Relaxed structures: R-3m LiPb(10-11) on Fd-3m YRh2(100)

9 cells of LiPb(10-11) on 4 of YRh2(100), with [01-1-1] along [011]; the film is strained by +0.3% and +0.0% in the plane and +0.0% along its normal. The learned potential PET-MAD placed the film on the substrate, for up to three pairs of terminations. DFT then relaxed up to 6 Å on each side of the interface, with the rest of the substrate held and the rest of the film rigid, and the same atoms of each slab alone.

The interface (36 Li, 36 Pb, 56 Rh and 28 Y atoms), relaxed in r2SCAN+rVV10:
156
Lattice="10.581 0 0 0 10.581 0 0 0 38.4" pbc="T T F"
Y 0.003 2.637 6.588
Y 5.293 2.637 6.588
Y 0.003 7.928 6.588
Y 5.293 7.928 6.588
Rh 2.646 1.247 7.382
Rh 7.937 1.247 7.382
Rh 2.649 4.029 7.376
Rh 7.94 4.029 7.376
Rh 2.646 6.537 7.382
Rh 7.937 6.537 7.382
Rh 2.649 9.32 7.376
Rh 7.94 9.32 7.376
Y 5.286 5.283 8.449
Y 10.577 5.283 8.449
Y 5.286 10.573 8.449
Y 10.577 10.573 8.449
Rh 1.324 2.642 9.159
Rh 3.952 2.642 9.171
Rh 6.615 2.642 9.159
Rh 9.242 2.642 9.171
Rh 1.324 7.932 9.159
Rh 3.952 7.932 9.171
Rh 6.615 7.932 9.159
Rh 9.242 7.932 9.171
Y 2.644 0.001 10.199
Y 7.934 0.001 10.199
Y 2.644 5.291 10.199
Y 7.934 5.291 10.199
Rh 0.001 1.328 11.081
Rh 5.292 1.328 11.081
Rh 0.001 3.951 11.084
Rh 5.291 3.951 11.084
Rh 0.001 6.619 11.081
Rh 5.292 6.619 11.081
Rh 0.001 9.241 11.084
Rh 5.291 9.241 11.084
Y 2.645 2.645 12.032
Y 7.936 2.645 12.032
Y 2.645 7.936 12.032
Y 7.936 7.936 12.032
Rh 1.323 0 12.967
Rh 3.968 0 12.967
Rh 6.613 0 12.967
Rh 9.258 0 12.967
Rh 1.323 5.29 12.967
Rh 3.968 5.29 12.967
Rh 6.613 5.29 12.967
Rh 9.258 5.29 12.967
Y 5.311 2.65 13.909
Y 10.577 2.665 13.913
Y 5.311 7.93 13.909
Y 10.577 7.916 13.912
Rh 2.633 1.313 14.804
Rh 2.653 3.98 14.819
Rh 2.653 6.6 14.819
Rh 2.633 9.266 14.805
Rh 7.951 1.32 14.858
Rh 7.935 3.97 14.887
Rh 7.935 6.611 14.886
Rh 7.952 9.261 14.858
Y 10.577 0 15.742
Y 5.337 0 15.755
Y 5.322 5.29 15.768
Y 10.537 5.291 15.816
Rh 3.995 2.609 16.607
Rh 3.996 7.971 16.608
Rh 9.303 2.641 16.731
Rh 1.355 2.677 16.67
Rh 1.355 7.903 16.671
Rh 9.303 7.941 16.729
Rh 6.652 2.586 16.783
Rh 6.652 7.997 16.783
Y 2.625 5.291 17.634
Y 2.697 10.58 17.582
Y 7.939 0.004 17.692
Y 7.899 5.292 17.787
Rh 5.184 4.003 18.382
Rh 5.188 6.578 18.383
Rh 0.152 1.288 18.503
Rh 0.151 9.294 18.501
Rh 5.178 1.317 18.567
Rh 0.099 3.974 18.583
Rh 0.094 6.609 18.585
Rh 5.179 9.264 18.567
Li 2.727 2.701 19.078
Li 2.73 7.879 19.08
Li 8.578 2.608 19.231
Li 8.567 7.979 19.224
Li 6.297 3.052 20.292
Li 6.292 7.53 20.298
Li 6.44 0.002 20.47
Li 9.533 0.001 20.455
Li 1.858 10.579 20.463
Pb 1.353 5.29 20.829
Pb 4.612 5.29 20.781
Pb 0.493 2.297 21.019
Pb 8.596 5.298 20.959
Pb 0.488 8.281 21.015
Pb 4.187 1.578 21.244
Pb 4.187 9.008 21.246
Pb 8.004 1.792 21.955
Pb 8.002 8.794 21.954
Li 2.646 3.566 23.066
Li 2.645 7.021 23.064
Li 5.991 3.626 23.166
Li 5.991 6.961 23.169
Li 2.625 0.004 23.334
Li 5.951 0.003 23.333
Li 9.898 0.002 23.343
Li 9.776 3.736 23.262
Li 9.775 6.854 23.267
Pb 0.87 1.766 25.047
Pb 4.397 1.766 25.047
Pb 7.924 1.766 25.047
Pb 0.87 5.293 25.047
Pb 4.397 5.293 25.047
Pb 7.924 5.293 25.047
Pb 0.87 8.82 25.047
Pb 4.397 8.82 25.047
Pb 7.924 8.82 25.047
Li 2.638 3.525 26.807
Li 6.165 3.525 26.807
Li 9.692 3.525 26.807
Li 2.638 7.052 26.807
Li 6.165 7.052 26.807
Li 9.692 7.052 26.807
Li 2.638 10.579 26.807
Li 6.165 10.579 26.807
Li 9.692 10.579 26.807
Pb 0.875 1.76 28.55
Pb 4.402 1.76 28.55
Pb 7.928 1.76 28.55
Pb 0.875 5.287 28.55
Pb 4.402 5.287 28.55
Pb 7.928 5.287 28.55
Pb 0.875 8.814 28.55
Pb 4.402 8.814 28.55
Pb 7.928 8.814 28.55
Li 2.639 3.525 30.154
Li 6.165 3.525 30.154
Li 9.693 3.525 30.154
Li 2.639 7.052 30.154
Li 6.165 7.052 30.154
Li 9.693 7.052 30.154
Li 2.639 10.579 30.154
Li 6.165 10.579 30.154
Li 9.693 10.579 30.154
Pb 0.87 1.76 31.895
Pb 4.397 1.76 31.895
Pb 7.924 1.76 31.895
Pb 0.87 5.287 31.895
Pb 4.397 5.287 31.895
Pb 7.924 5.287 31.895
Pb 0.87 8.814 31.895
Pb 4.397 8.814 31.895
Pb 7.924 8.814 31.895

The strained slab of R-3m LiPb(10-11) alone (36 Li and 36 Pb atoms), relaxed in r2SCAN+rVV10:
72
Lattice="10.581 0 0 0 10.581 0 0 0 25.6" pbc="T T F"
Li 2.643 0.007 6.895
Li 6.17 0.007 6.895
Li 9.697 0.007 6.895
Li 2.643 3.534 6.895
Li 6.17 3.534 6.895
Li 9.697 3.534 6.895
Li 2.643 7.061 6.895
Li 6.17 7.061 6.895
Li 9.697 7.061 6.895
Pb 0.88 1.77 8.42
Pb 4.407 1.77 8.42
Pb 7.934 1.77 8.42
Pb 0.88 5.296 8.42
Pb 4.407 5.296 8.42
Pb 7.934 5.296 8.42
Pb 0.88 8.823 8.42
Pb 4.407 8.823 8.42
Pb 7.934 8.823 8.42
Li 2.645 0.004 10.118
Li 6.172 0.004 10.118
Li 9.699 0.004 10.118
Li 2.645 3.531 10.118
Li 6.172 3.531 10.118
Li 9.699 3.531 10.118
Li 2.645 7.058 10.118
Li 6.172 7.058 10.118
Li 9.699 7.058 10.118
Pb 0.881 1.765 11.838
Pb 4.408 1.765 11.838
Pb 7.935 1.765 11.838
Pb 0.881 5.292 11.838
Pb 4.408 5.292 11.838
Pb 7.935 5.292 11.838
Pb 0.881 8.819 11.838
Pb 4.408 8.819 11.838
Pb 7.935 8.819 11.838
Li 2.649 3.523 13.598
Li 6.176 3.523 13.598
Li 9.703 3.523 13.598
Li 2.649 7.05 13.598
Li 6.176 7.05 13.598
Li 9.703 7.05 13.598
Li 2.649 10.577 13.598
Li 6.176 10.577 13.598
Li 9.703 10.577 13.598
Pb 0.886 1.759 15.341
Pb 4.413 1.759 15.341
Pb 7.94 1.759 15.341
Pb 0.886 5.286 15.341
Pb 4.413 5.286 15.341
Pb 7.94 5.286 15.341
Pb 0.886 8.813 15.341
Pb 4.413 8.813 15.341
Pb 7.94 8.813 15.341
Li 2.65 3.524 16.945
Li 6.177 3.524 16.945
Li 9.704 3.524 16.945
Li 2.65 7.051 16.945
Li 6.177 7.051 16.945
Li 9.704 7.051 16.945
Li 2.65 10.578 16.945
Li 6.177 10.578 16.945
Li 9.704 10.578 16.945
Pb 0.881 1.759 18.686
Pb 4.408 1.759 18.686
Pb 7.935 1.759 18.686
Pb 0.881 5.286 18.686
Pb 4.408 5.286 18.686
Pb 7.935 5.286 18.686
Pb 0.881 8.813 18.686
Pb 4.408 8.813 18.686
Pb 7.935 8.813 18.686

The interface (36 Li, 36 Pb, 56 Rh and 28 Y atoms), relaxed in r2SCAN+rVV10:
156
Lattice="10.581 0 0 0 10.581 0 0 0 40.32" pbc="T T F"
Rh 2.652 0.912 7.173
Rh 7.942 0.912 7.173
Rh 2.652 6.203 7.173
Rh 7.942 6.203 7.173
Y 0 5.227 7.707
Y 5.291 5.227 7.707
Y 0 10.517 7.707
Y 5.291 10.517 7.707
Rh 1.347 2.609 8.677
Rh 3.945 2.609 8.68
Rh 6.637 2.609 8.677
Rh 9.235 2.609 8.68
Rh 1.347 7.899 8.677
Rh 3.945 7.899 8.68
Rh 6.637 7.899 8.677
Rh 9.235 7.899 8.68
Y 2.647 5.191 9.64
Y 7.937 5.191 9.64
Y 2.647 10.482 9.64
Y 7.937 10.482 9.64
Rh 0 1.312 10.474
Rh 5.291 1.312 10.474
Rh 0.003 3.972 10.494
Rh 5.294 3.972 10.494
Rh 0 6.603 10.474
Rh 5.291 6.603 10.474
Rh 0.003 9.262 10.494
Rh 5.294 9.262 10.494
Y 2.645 2.593 11.444
Y 7.935 2.593 11.444
Y 2.645 7.883 11.444
Y 7.935 7.883 11.444
Rh 1.323 0 12.39
Rh 3.968 0 12.39
Rh 6.613 0 12.39
Rh 9.258 0 12.39
Rh 1.323 5.29 12.39
Rh 3.968 5.29 12.39
Rh 6.613 5.29 12.39
Rh 9.258 5.29 12.39
Y 0 2.645 13.326
Y 5.29 2.645 13.326
Y 0 7.936 13.326
Y 5.29 7.936 13.326
Rh 7.928 9.249 14.244
Rh 2.643 1.314 14.27
Rh 7.918 1.303 14.279
Rh 2.67 3.961 14.253
Rh 7.915 3.955 14.265
Rh 2.657 6.608 14.259
Rh 7.927 6.597 14.276
Rh 2.64 9.26 14.261
Y 0.022 0.007 15.206
Y 0.009 5.293 15.204
Y 5.316 5.287 15.182
Y 5.268 10.576 15.212
Rh 1.335 2.642 16.117
Rh 9.262 2.619 16.121
Rh 1.305 7.939 16.099
Rh 3.955 7.936 16.134
Rh 6.593 7.938 16.12
Rh 9.243 7.961 16.121
Rh 3.969 2.633 16.158
Rh 6.601 2.626 16.157
Y 2.712 5.287 17.012
Y 7.963 5.268 17.044
Y 7.941 10.538 17.039
Y 2.655 0.066 17.128
Rh 0.029 4.023 17.925
Rh 0.058 1.353 18.005
Rh 5.288 3.973 17.981
Rh 5.301 6.596 17.967
Rh 10.531 6.636 17.986
Rh 0.035 9.283 17.962
Rh 5.293 9.255 17.974
Rh 5.314 1.325 18.051
Y 2.548 7.931 18.818
Y 8.104 2.599 18.88
Y 7.913 7.863 18.928
Y 2.513 2.772 18.979
Rh 6.955 5.175 19.748
Rh 1.668 5.418 19.726
Rh 9.128 10.55 19.751
Rh 1.46 0.027 19.915
Pb 6.449 10.425 20.211
Pb 9.614 5.21 20.327
Pb 4.227 5.662 20.442
Pb 5.518 2.789 20.582
Pb 10.543 8.409 20.746
Pb 10.326 1.983 21.131
Pb 3.69 9.313 21.326
Pb 2.88 1.66 21.833
Pb 6.672 7.153 21.789
Li 7.919 3.889 22.339
Li 1.316 4.203 22.315
Li 1.78 7.013 22.511
Li 8.376 10.414 22.543
Li 9.245 6.915 22.785
Li 1.02 10.282 22.789
Li 4.754 3.895 23.146
Li 5.181 0.251 23.192
Li 4.512 7.086 23.389
Pb 10.111 1.87 24.425
Pb 6.808 2.028 24.594
Pb 6.806 5.497 24.604
Pb 10.229 5.216 24.668
Pb 10.131 8.832 24.699
Pb 6.738 8.856 24.67
Pb 2.999 9.023 24.698
Pb 3.073 1.926 24.84
Pb 2.913 5.352 24.785
Li 1.341 0.107 26.416
Li 4.868 0.107 26.416
Li 8.395 0.107 26.416
Li 1.341 3.634 26.416
Li 4.868 3.634 26.416
Li 8.395 3.634 26.416
Li 1.341 7.161 26.416
Li 4.868 7.161 26.416
Li 8.395 7.161 26.416
Pb 3.109 1.866 28.176
Pb 6.636 1.866 28.176
Pb 10.163 1.866 28.176
Pb 3.109 5.393 28.176
Pb 6.636 5.393 28.176
Pb 10.163 5.393 28.176
Pb 3.109 8.92 28.176
Pb 6.636 8.92 28.176
Pb 10.163 8.92 28.176
Li 1.352 0.105 29.897
Li 4.879 0.105 29.897
Li 8.406 0.105 29.897
Li 1.352 3.632 29.897
Li 4.879 3.632 29.897
Li 8.406 3.632 29.897
Li 1.352 7.159 29.897
Li 4.879 7.159 29.897
Li 8.406 7.159 29.897
Pb 3.112 1.867 31.636
Pb 6.639 1.867 31.636
Pb 10.166 1.867 31.636
Pb 3.112 5.394 31.636
Pb 6.639 5.394 31.636
Pb 10.166 5.394 31.636
Pb 3.112 8.921 31.636
Pb 6.639 8.921 31.636
Pb 10.166 8.921 31.636
Li 1.35 0.103 33.11
Li 4.877 0.103 33.11
Li 8.404 0.103 33.11
Li 1.35 3.63 33.11
Li 4.877 3.63 33.11
Li 8.404 3.63 33.11
Li 1.35 7.157 33.11
Li 4.877 7.157 33.11
Li 8.404 7.157 33.11

The strained slab of R-3m LiPb(10-11) alone (36 Li and 36 Pb atoms), relaxed in r2SCAN+rVV10:
72
Lattice="10.581 0 0 0 10.581 0 0 0 25.6" pbc="T T F"
Pb 3.069 1.907 6.907
Pb 6.596 1.907 6.907
Pb 10.123 1.907 6.907
Pb 3.069 5.434 6.907
Pb 6.596 5.434 6.907
Pb 10.123 5.434 6.907
Pb 3.069 8.961 6.907
Pb 6.596 8.961 6.907
Pb 10.123 8.961 6.907
Li 1.31 0.145 8.643
Li 4.837 0.145 8.643
Li 8.364 0.145 8.643
Li 1.31 3.672 8.643
Li 4.837 3.672 8.643
Li 8.364 3.672 8.643
Li 1.31 7.199 8.643
Li 4.837 7.199 8.643
Li 8.364 7.199 8.643
Pb 3.073 1.908 10.245
Pb 6.6 1.908 10.245
Pb 10.127 1.908 10.245
Pb 3.073 5.435 10.245
Pb 6.6 5.435 10.245
Pb 10.127 5.435 10.245
Pb 3.073 8.962 10.245
Pb 6.6 8.962 10.245
Pb 10.127 8.962 10.245
Li 1.314 0.144 12
Li 4.841 0.144 12
Li 8.368 0.144 12
Li 1.314 3.671 12
Li 4.841 3.671 12
Li 8.368 3.671 12
Li 1.314 7.198 12
Li 4.841 7.198 12
Li 8.368 7.198 12
Pb 3.082 1.902 13.76
Pb 6.609 1.902 13.76
Pb 10.136 1.902 13.76
Pb 3.082 5.429 13.76
Pb 6.609 5.429 13.76
Pb 10.136 5.429 13.76
Pb 3.082 8.956 13.76
Pb 6.609 8.956 13.76
Pb 10.136 8.956 13.76
Li 1.325 0.141 15.481
Li 4.852 0.141 15.481
Li 8.379 0.141 15.481
Li 1.325 3.668 15.481
Li 4.852 3.668 15.481
Li 8.379 3.668 15.481
Li 1.325 7.195 15.481
Li 4.852 7.195 15.481
Li 8.379 7.195 15.481
Pb 3.085 1.904 17.22
Pb 6.612 1.904 17.22
Pb 10.139 1.904 17.22
Pb 3.085 5.431 17.22
Pb 6.612 5.431 17.22
Pb 10.139 5.431 17.22
Pb 3.085 8.958 17.22
Pb 6.612 8.958 17.22
Pb 10.139 8.958 17.22
Li 1.322 0.14 18.693
Li 4.849 0.14 18.693
Li 8.376 0.14 18.693
Li 1.322 3.666 18.693
Li 4.849 3.666 18.693
Li 8.376 3.666 18.693
Li 1.322 7.193 18.693
Li 4.849 7.193 18.693
Li 8.376 7.193 18.693

The interface (36 Li, 36 Pb, 56 Rh and 28 Y atoms), relaxed in r2SCAN+rVV10:
156
Lattice="10.581 0 0 0 10.581 0 0 0 40.32" pbc="T T F"
Y 0.003 2.637 7.264
Y 5.293 2.637 7.264
Y 0.003 7.928 7.264
Y 5.293 7.928 7.264
Rh 2.646 1.247 8.058
Rh 7.937 1.247 8.058
Rh 2.649 4.029 8.052
Rh 7.94 4.029 8.052
Rh 2.646 6.537 8.058
Rh 7.937 6.537 8.058
Rh 2.649 9.32 8.052
Rh 7.94 9.32 8.052
Y 5.286 5.283 9.125
Y 10.577 5.283 9.125
Y 5.286 10.573 9.125
Y 10.577 10.573 9.125
Rh 1.324 2.642 9.835
Rh 3.952 2.642 9.847
Rh 6.615 2.642 9.835
Rh 9.242 2.642 9.847
Rh 1.324 7.932 9.835
Rh 3.952 7.932 9.847
Rh 6.615 7.932 9.835
Rh 9.242 7.932 9.847
Y 2.644 0.001 10.875
Y 7.934 0.001 10.875
Y 2.644 5.291 10.875
Y 7.934 5.291 10.875
Rh 0.001 1.328 11.757
Rh 5.292 1.328 11.757
Rh 0.001 3.951 11.76
Rh 5.291 3.951 11.76
Rh 0.001 6.619 11.757
Rh 5.292 6.619 11.757
Rh 0.001 9.241 11.76
Rh 5.291 9.241 11.76
Y 2.645 2.645 12.708
Y 7.936 2.645 12.708
Y 2.645 7.936 12.708
Y 7.936 7.936 12.708
Rh 1.323 0 13.643
Rh 3.968 0 13.643
Rh 6.613 0 13.643
Rh 9.258 0 13.643
Rh 1.323 5.29 13.643
Rh 3.968 5.29 13.643
Rh 6.613 5.29 13.643
Rh 9.258 5.29 13.643
Y 5.308 2.624 14.608
Y 10.561 2.617 14.626
Y 5.308 7.956 14.608
Y 10.561 7.963 14.626
Rh 2.64 1.301 15.467
Rh 2.635 3.968 15.463
Rh 2.636 6.612 15.462
Rh 2.64 9.278 15.467
Rh 7.947 1.308 15.562
Rh 7.946 3.971 15.554
Rh 7.946 6.608 15.553
Rh 7.947 9.271 15.562
Y 5.413 5.29 16.433
Y 5.374 -0.001 16.521
Y 10.46 5.29 16.457
Y 10.518 -0.001 16.585
Rh 1.344 2.597 17.326
Rh 3.962 2.615 17.293
Rh 1.344 7.982 17.326
Rh 3.962 7.965 17.293
Rh 6.634 2.662 17.416
Rh 6.634 7.918 17.416
Rh 9.242 2.636 17.453
Rh 9.242 7.944 17.453
Y 2.644 5.288 18.155
Y 2.694 -0.001 18.302
Y 7.915 0 18.622
Y 7.931 5.29 18.742
Rh 0.17 4.016 19.11
Rh 5.119 4.021 19.091
Rh 0.17 6.562 19.109
Rh 5.119 6.558 19.091
Rh 5.23 1.346 19.205
Rh 5.229 9.232 19.205
Rh 0.078 1.335 19.269
Rh 0.08 9.243 19.269
Pb 2.639 2.825 20.117
Pb 2.639 7.753 20.115
Pb 6.392 3.201 21.218
Pb 6.394 7.378 21.217
Pb 9.466 3.252 21.26
Pb 9.469 7.324 21.261
Pb 6.05 -0.001 21.447
Pb 2.035 10.579 21.365
Pb 9.42 10.579 21.459
Li 1.094 5.287 21.584
Li 4.244 5.292 21.611
Li 4.09 1.804 22.815
Li 4.09 8.774 22.812
Li 7.792 5.289 22.978
Li 0.638 1.818 23.15
Li 0.638 8.761 23.152
Li 7.805 1.717 23.296
Li 7.805 8.862 23.296
Pb 2.469 3.719 24.326
Pb 2.469 6.859 24.324
Pb 5.814 3.644 24.53
Pb 5.813 6.934 24.528
Pb 9.61 3.661 24.673
Pb 9.609 6.918 24.674
Pb 2.468 10.579 24.7
Pb 5.854 10.579 24.715
Pb 9.579 -0.001 24.846
Li 0.686 1.763 26.36
Li 4.213 1.763 26.36
Li 7.74 1.763 26.36
Li 0.686 5.29 26.36
Li 4.213 5.29 26.36
Li 7.74 5.29 26.36
Li 0.686 8.816 26.36
Li 4.213 8.816 26.36
Li 7.74 8.816 26.36
Pb 2.454 3.521 28.12
Pb 5.981 3.521 28.12
Pb 9.508 3.521 28.12
Pb 2.454 7.048 28.12
Pb 5.981 7.048 28.12
Pb 9.508 7.048 28.12
Pb 2.454 10.575 28.12
Pb 5.981 10.575 28.12
Pb 9.508 10.575 28.12
Li 0.697 1.76 29.841
Li 4.224 1.76 29.841
Li 7.751 1.76 29.841
Li 0.697 5.287 29.841
Li 4.224 5.287 29.841
Li 7.751 5.287 29.841
Li 0.697 8.814 29.841
Li 4.224 8.814 29.841
Li 7.751 8.814 29.841
Pb 2.457 3.523 31.58
Pb 5.984 3.523 31.58
Pb 9.511 3.523 31.58
Pb 2.457 7.05 31.58
Pb 5.984 7.05 31.58
Pb 9.511 7.05 31.58
Pb 2.457 10.577 31.58
Pb 5.984 10.577 31.58
Pb 9.511 10.577 31.58
Li 0.694 1.758 33.053
Li 4.221 1.758 33.053
Li 7.748 1.758 33.053
Li 0.694 5.285 33.053
Li 4.221 5.285 33.053
Li 7.748 5.285 33.053
Li 0.694 8.812 33.053
Li 4.221 8.812 33.053
Li 7.748 8.812 33.053
